Relaxed structures: Pnnm Pd2B(010) on Fm-3m Cu(100)

4 cells of Pd2B(010) on 9 of Cu(100), with [10-2] along [011]; the film is strained by +2.0% and −4.7% in the plane and +2.6% along its normal. The learned potential PET-MAD placed the film on the substrate, for up to three pairs of terminations. DFT then relaxed up to 6 Å on each side of the interface, with the rest of the substrate held and the rest of the film rigid, and the same atoms of each slab alone.

The interface (20 B, 63 Cu and 40 Pd atoms), relaxed in r2SCAN+rVV10:
123
Lattice="-7.5718 0 0 -2.5239 -7.5718 0 0 0 38.4" pbc="T T F"
Cu -7.572 -5.049 7.156
Cu -5.048 -5.049 7.156
Cu -2.524 -5.049 7.156
Cu -7.572 -2.525 7.156
Cu -5.048 -2.525 7.156
Cu -2.524 -2.525 7.156
Cu -5.048 -0.001 7.156
Cu -2.524 -0.001 7.156
Cu 0 -0.001 7.156
Cu -8.834 -6.311 8.874
Cu -6.311 -6.311 8.874
Cu -3.787 -6.311 8.874
Cu -6.311 -3.787 8.874
Cu -3.787 -3.787 8.874
Cu -1.263 -3.787 8.874
Cu -6.311 -1.263 8.874
Cu -3.787 -1.263 8.874
Cu -1.263 -1.263 8.874
Cu -7.571 -7.571 10.652
Cu -5.047 -7.571 10.652
Cu -2.523 -7.571 10.652
Cu -7.571 -5.047 10.652
Cu -5.047 -5.047 10.652
Cu -2.523 -5.047 10.652
Cu -7.571 -2.523 10.652
Cu -5.047 -2.523 10.652
Cu -2.523 -2.523 10.652
Cu -8.834 -6.31 12.405
Cu -6.31 -6.31 12.405
Cu -3.786 -6.31 12.405
Cu -6.31 -3.786 12.405
Cu -3.786 -3.786 12.405
Cu -1.262 -3.786 12.405
Cu -6.31 -1.262 12.405
Cu -3.786 -1.262 12.405
Cu -1.262 -1.262 12.405
Cu -7.571 -7.566 14.177
Cu -5.036 -7.568 14.177
Cu -2.527 -7.57 14.171
Cu -7.577 -5.056 14.184
Cu -5.044 -5.039 14.19
Cu -2.517 -5.049 14.178
Cu -7.573 -2.532 14.174
Cu -5.048 -2.534 14.185
Cu -2.521 -2.52 14.185
Cu -6.296 -6.305 15.943
Cu -6.321 -1.268 15.926
Cu -3.782 -1.236 15.938
Cu -8.855 -6.343 15.97
Cu -3.757 -6.291 15.968
Cu -8.831 -3.792 15.968
Cu -6.345 -3.796 15.974
Cu -3.76 -3.784 15.955
Cu -1.237 -1.268 15.952
Cu -7.641 -5.136 17.63
Cu -5.12 -2.482 17.599
Cu -2.486 -2.463 17.629
Cu -5.053 -7.474 17.704
Cu -4.967 -5.001 17.712
Cu -7.571 -0.08 17.668
Cu -4.943 -0.074 17.805
Cu -2.525 -5.012 17.884
Cu -7.527 -2.665 17.983
Pd -1.397 -1.146 19.545
Pd -8.891 -6.629 19.586
Pd -3.865 -3.177 19.56
Pd -6.398 -4.847 19.708
B -6.983 -1.035 20.018
B -6.929 -6.815 20.104
B -4.387 -5.027 20.188
B -1.892 -3.056 20.165
Pd -5.059 -1.1 20.868
Pd -5.061 -6.796 21.028
Pd -7.577 -2.894 21.031
Pd -2.52 -4.849 21.12
Pd -7.567 -5.856 22.04
Pd -5.055 -3.93 22.031
Pd -2.569 -2.038 21.981
Pd -7.574 -0.143 21.952
B -6.98 -3.975 22.805
B -4.492 -2.046 22.77
B -1.906 -0.223 22.822
B -9.478 -5.902 22.857
Pd -3.847 -5.92 23.635
Pd -8.894 -4.001 23.635
Pd -6.39 -2.099 23.622
Pd -3.849 -0.228 23.63
Pd -8.903 -6.843 24.637
Pd -6.375 -4.952 24.607
Pd -3.853 -3.06 24.587
Pd -1.332 -1.163 24.622
B -6.974 -6.813 25.424
B -4.45 -4.92 25.424
B -1.927 -3.027 25.424
B -6.974 -1.134 25.424
Pd -5.054 -6.778 26.256
Pd -2.53 -4.885 26.256
Pd -7.578 -2.992 26.256
Pd -5.054 -1.099 26.256
Pd -7.577 -5.831 27.22
Pd -5.053 -3.938 27.22
Pd -2.529 -2.045 27.22
Pd -7.577 -0.152 27.22
B -9.495 -5.874 28.053
B -6.971 -3.981 28.053
B -4.447 -2.088 28.053
B -1.923 -0.195 28.053
Pd -3.857 -5.89 28.839
Pd -1.333 -3.997 28.839
Pd -6.38 -2.104 28.839
Pd -3.857 -0.211 28.839
Pd -8.91 -6.833 29.88
Pd -6.386 -4.94 29.88
Pd -3.862 -3.047 29.88
Pd -1.338 -1.154 29.88
B -6.972 -6.804 30.686
B -4.448 -4.912 30.686
B -1.924 -3.019 30.686
B -6.972 -1.126 30.686
Pd -5.044 -6.764 31.349
Pd -2.52 -4.872 31.349
Pd -7.567 -2.978 31.349
Pd -5.044 -1.086 31.349

The strained slab of Pnnm Pd2B(010) alone (20 B and 40 Pd atoms), relaxed in r2SCAN+rVV10:
60
Lattice="-7.5718 0 0 -2.5239 -7.5718 0 0 0 25.6" pbc="T T F"
Pd -8.903 -6.843 6.935
Pd -6.379 -4.95 6.935
Pd -3.855 -3.057 6.935
Pd -1.331 -1.164 6.935
B -6.953 -6.826 7.558
B -4.429 -4.934 7.558
B -1.905 -3.041 7.558
B -6.953 -1.148 7.558
Pd -5.035 -6.784 8.38
Pd -2.511 -4.891 8.38
Pd -7.559 -2.998 8.38
Pd -5.035 -1.105 8.38
Pd -7.576 -5.847 9.389
Pd -5.052 -3.954 9.389
Pd -2.528 -2.062 9.389
Pd -7.576 -0.169 9.389
B -9.506 -5.875 10.199
B -6.982 -3.982 10.199
B -4.458 -2.089 10.199
B -1.934 -0.196 10.199
Pd -3.861 -5.898 11.004
Pd -1.337 -4.005 11.004
Pd -6.385 -2.112 11.004
Pd -3.861 -0.219 11.004
Pd -8.907 -6.83 12.002
Pd -6.383 -4.937 12.002
Pd -3.86 -3.044 12.002
Pd -1.336 -1.151 12.002
B -6.961 -6.811 12.794
B -4.437 -4.918 12.794
B -1.913 -3.025 12.794
B -6.961 -1.132 12.794
Pd -5.041 -6.776 13.625
Pd -2.517 -4.883 13.625
Pd -7.565 -2.99 13.625
Pd -5.041 -1.097 13.625
Pd -7.564 -5.829 14.589
Pd -5.04 -3.936 14.589
Pd -2.516 -2.043 14.589
Pd -7.564 -0.15 14.589
B -9.482 -5.872 15.422
B -6.958 -3.979 15.422
B -4.434 -2.086 15.422
B -1.91 -0.193 15.422
Pd -3.843 -5.888 16.209
Pd -8.891 -3.995 16.209
Pd -6.367 -2.102 16.209
Pd -3.843 -0.209 16.209
Pd -8.897 -6.831 17.249
Pd -6.373 -4.938 17.249
Pd -3.849 -3.045 17.249
Pd -1.325 -1.152 17.249
B -6.959 -6.803 18.055
B -4.435 -4.91 18.055
B -1.911 -3.017 18.055
B -6.959 -1.124 18.055
Pd -5.03 -6.762 18.719
Pd -2.507 -4.869 18.719
Pd -7.554 -2.976 18.719
Pd -5.03 -1.084 18.719
